Relaxed surfaces of RhIrSe3 (P21/c)

Miller indices refer to the conventional cell with roughly a = 6.3 Å, b = 6.5 Å, c = 18.0 Å, beta = 90.0°. A slab's termination, or an adsorbate's site, needn't be the most stable one. Unless it was free, the lattice is the bulk crystal's, which may come from another functional.

A (001) slab (8 Ir, 8 Rh and 24 Se atoms), relaxed in r2SCAN+rVV10:
40
Lattice="6.3086 0 0 0 6.5185 0 0 0 30.4825" pbc="T T F"
Se 4.024 2.18 7.142
Se 5.412 5.451 7.162
Rh 6.187 1.205 7.694
Ir 3.26 4.44 7.712
Se 1.233 3.118 8.449
Se 1.91 6.351 8.446
Rh 3.161 1.709 9.478
Ir 6.301 4.995 9.495
Se 5.399 0.788 9.911
Se 4.082 4.033 9.917
Se 2.262 0.803 11.593
Se 0.896 4.082 11.596
Ir 0.013 1.725 12.011
Rh 3.154 4.97 12.017
Se 4.443 3.107 12.998
Se 5.044 6.376 12.993
Ir 3.149 1.242 13.891
Rh 0.028 4.506 13.908
Se 0.949 2.237 14.294
Se 2.237 5.487 14.314
Se 4.087 1.032 16.168
Se 5.375 4.282 16.188
Rh 6.296 2.012 16.575
Ir 3.175 5.277 16.591
Se 1.28 0.143 17.489
Se 1.881 3.412 17.484
Rh 3.17 1.549 18.465
Ir 0.002 4.794 18.471
Se 5.428 2.437 18.887
Se 4.062 5.715 18.889
Se 2.242 2.485 20.566
Se 0.925 5.731 20.571
Ir 0.023 1.524 20.988
Rh 3.164 4.809 21.005
Se 4.414 0.167 22.037
Se 5.092 3.4 22.033
Ir 3.064 2.078 22.771
Rh 0.137 5.314 22.788
Se 0.912 1.068 23.32
Se 2.301 4.338 23.34

A (001) slab (8 Ir, 8 Rh and 24 Se atoms), relaxed in r2SCAN+rVV10:
40
Lattice="6.3086 0 0 0 6.5185 0 0 0 30.6318" pbc="T T F"
Se 2.264 0.838 7.165
Se 0.873 4.104 7.156
Rh 3.044 5.071 7.742
Ir 0.106 1.838 7.754
Se 4.391 3.135 8.526
Se 5.077 6.416 8.509
Ir 3.142 1.24 9.503
Rh 0.02 4.511 9.5
Se 0.996 2.277 9.924
Se 2.187 5.527 9.927
Se 4.104 0.984 11.744
Se 5.365 4.233 11.756
Rh 6.293 1.961 12.144
Ir 3.185 5.229 12.151
Se 1.887 3.372 13.047
Se 1.282 0.103 13.056
Rh 3.168 1.512 14.028
Ir 0.012 4.756 14.029
Se 5.438 2.401 14.467
Se 4.061 5.675 14.461
Se 2.271 2.415 16.171
Se 0.895 5.66 16.165
Ir 0.012 1.497 16.603
Rh 3.164 4.771 16.603
Se 4.445 0.113 17.585
Se 5.05 3.363 17.576
Ir 3.147 1.97 18.481
Rh 0.039 5.22 18.488
Se 0.967 0.974 18.876
Se 2.228 4.244 18.888
Se 4.146 2.268 20.705
Se 5.337 5.536 20.708
Rh 0.004 1.252 21.132
Ir 3.191 4.5 21.129
Se 1.255 3.157 22.122
Se 1.941 6.394 22.105
Rh 3.289 1.812 22.89
Ir 6.226 5.097 22.878
Se 5.46 0.845 23.475
Se 4.068 4.097 23.467

A (111) slab (24 Ir, 24 Rh and 72 Se atoms), relaxed in r2SCAN+rVV10:
120
Lattice="9.0714 0 0 4.3763 18.5627 0 0 0 27.8179" pbc="T T F"
Se 8.434 2.608 7.297
Se 8.324 5.673 7.578
Se 6.197 14.385 7.745
Rh 1.168 4.353 7.84
Se 2.537 6.47 7.869
Ir 6.485 4.194 8.029
Se 4.718 17.679 8.32
Se 4.092 3.427 8.534
Ir 8.327 15.171 8.535
Rh 3.921 15.3 8.51
Se 6.095 0.257 8.583
Se 3.538 12.869 8.732
Se 3.899 9.625 8.832
Ir 10.813 8.502 9.077
Rh 6.086 8.647 9.111
Se 5.633 6.21 9.231
Se 7.097 10.906 9.155
Ir 8.273 1.166 9.314
Se 10.671 15.445 9.314
Rh 3.939 1.167 9.392
Se 7.812 17.201 9.619
Se 8.462 8.028 9.693
Ir 5.844 12.956 9.798
Rh 10.442 13.002 9.896
Se 7.203 3.221 10.042
Ir 3.43 5.505 10.001
Rh 7.971 5.628 10.119
Se 1.121 4.657 10.219
Se 1.601 1.338 10.328
Se 10.375 10.572 10.442
Se 8.083 13.711 10.376
Se 4.853 15.099 10.675
Rh 5.594 17.387 10.661
Ir 10.107 17.463 10.678
Se 2.667 7.58 11.073
Se 12.363 18.19 11.247
Rh 3.629 9.883 11.347
Ir 8.12 9.952 11.31
Se 5.864 8.948 11.481
Se 4.871 1.019 11.611
Se 4.863 11.999 11.844
Se 3.833 4.133 11.971
Ir 1.549 3.092 12.087
Rh 6.046 3.104 12.152
Se 10.777 13.413 12.202
Se 7.077 5.404 12.367
Ir 3.927 14.161 12.733
Rh 8.464 14.187 12.749
Se 9.283 16.508 12.773
Se 8.399 2.434 12.979
Se 6.021 17.775 13.037
Se 8.153 11.705 13.065
Se 8.594 8.439 13.181
Ir 6.276 7.472 13.374
Rh 10.805 7.461 13.351
Ir 3.86 0.074 13.648
Rh 8.408 0.05 13.647
Se 2.648 9.787 13.616
Se 1.241 5.054 13.66
Se 6.215 14.339 13.723
Se 12.5 16.161 14.095
Se 2.619 2.15 14.202
Se 4.026 6.883 14.158
Rh 5.93 11.886 14.171
Ir 10.478 11.863 14.17
Ir 8.062 4.465 14.444
Rh 3.533 4.475 14.467
Se 5.744 3.498 14.637
Se 6.185 0.232 14.753
Se 5.939 9.502 14.839
Se 3.622 12.725 14.781
Se 9.432 13.991 15.045
Ir 5.716 16.339 15.085
Rh 10.25 16.312 15.069
Se 7.261 6.532 15.451
Se 7.937 17.087 15.615
Ir 3.718 8.844 15.731
Rh 8.292 8.833 15.666
Se 10.505 7.804 15.847
Se 4.78 18.5 15.973
Se 9.467 10.918 16.207
Se 8.474 2.988 16.337
Ir 6.218 1.985 16.507
Rh 1.638 2.054 16.471
Se 6.351 12.31 16.571
Se 2.6 4.357 16.745
Ir 8.607 13.036 17.14
Se 4.79 15.4 17.143
Rh 4.049 13.113 17.157
Se 3.963 1.365 17.376
Se 10.631 16.789 17.442
Se 3.666 10.598 17.489
Se 4.146 7.28 17.599
Rh 6.367 6.309 17.699
Ir 1.837 6.432 17.817
Se 7.135 8.716 17.776
Rh 8.273 17.498 17.922
Ir 12.87 17.544 18.02
Se 5.876 3.909 18.125
Se 10.902 13.299 18.198
Rh 10.399 10.77 18.426
Ir 6.065 10.771 18.504
Se 8.044 15.054 18.503
Se 8.705 5.727 18.587
Se 7.241 1.031 18.663
Rh 8.252 3.29 18.707
Ir 3.525 3.435 18.741
Se 1.368 2.312 18.986
Se 6.105 17.63 19.086
Se 8.243 11.68 19.235
Se 10.246 8.51 19.284
Rh 5.722 15.2 19.308
Ir 10.388 15.329 19.283
Se 4.925 12.82 19.498
Ir 7.853 7.743 19.789
Se 2.729 5.467 19.949
Rh 4.098 7.584 19.978
Se 12.518 16.115 20.073
Se 6.014 6.264 20.239
Se 5.904 9.329 20.521
